Relaxed point defects in RbTlAt4 (I4mm)

Each is one defect in a periodic cell, named by the atoms that it adds and removes. Nearby atoms may have rearranged, and its site needn't be the most stable one. Unless it was free, the lattice is the bulk crystal's, which may come from another functional.

One Tl vacancy (At40Rb10Tl9), relaxed in r2SCAN+rVV10:
59
Lattice="-7.1863 -2.3954 -12.4488 -11.9772 -16.768 -12.4488 -21.5589 2.3954 -12.4488" pbc="T T T"
Tl -31.035 -16.866 -30.002
At -33.506 -14.414 -29.068
At -28.701 -14.361 -29.061
At -33.566 -9.601 -29.061
At -31.132 -11.954 -26.473
At -26.355 -11.964 -26.456
At -31.127 -7.174 -26.45
At -26.341 -16.744 -26.447
Rb -23.937 -14.357 -24.868
Rb -28.741 -9.571 -24.863
Rb -23.966 -9.579 -24.871
Rb -28.744 -4.754 -24.856
Rb -28.757 -14.356 -24.848
At -21.572 -16.726 -22.86
At -26.337 -11.98 -22.907
At -21.552 -11.953 -22.909
At -31.115 -11.947 -22.874
At -26.351 -7.185 -22.908
At -26.34 -2.407 -22.867
At -26.34 -12.027 -19.858
At -21.555 -11.992 -19.861
At -16.788 -11.999 -19.852
At -26.388 -7.233 -19.861
At -21.614 -7.226 -19.911
At -21.569 -2.435 -19.857
At -16.798 -16.822 -19.817
At -26.377 -2.427 -19.81
Tl -19.167 -14.444 -17.636
Tl -23.934 -9.575 -17.586
Tl -19.113 -9.475 -17.587
Tl -14.385 -9.538 -17.646
Tl -24.033 -4.751 -17.591
Tl -19.128 -4.816 -17.64
Tl -24.006 -0.03 -17.604
Tl -14.461 -14.491 -17.518
At -16.78 -11.977 -16.607
At -21.569 -7.159 -16.579
At -16.698 -7.119 -16.61
At -12.046 -7.141 -16.609
At -16.676 -2.501 -16.607
At -21.551 -2.414 -16.601
At -14.343 -14.344 -14.022
At -14.357 -9.549 -14.006
At -19.158 -4.765 -13.999
At -9.57 -4.75 -14.018
At -19.174 0.047 -14.021
At -14.353 -4.738 -13.9
Rb -11.967 -11.969 -12.396
Rb -11.943 -7.175 -12.414
Rb -7.181 -2.368 -12.362
Rb -16.795 -2.341 -12.414
Rb -11.927 -2.342 -12.394
At -9.576 -9.574 -10.451
At -14.38 -4.764 -10.518
At -14.372 0.006 -10.454
At -9.606 -4.798 -10.424
At -9.603 -4.809 -7.368
At -9.579 -0.04 -7.356
At -4.892 -0.113 -4.166
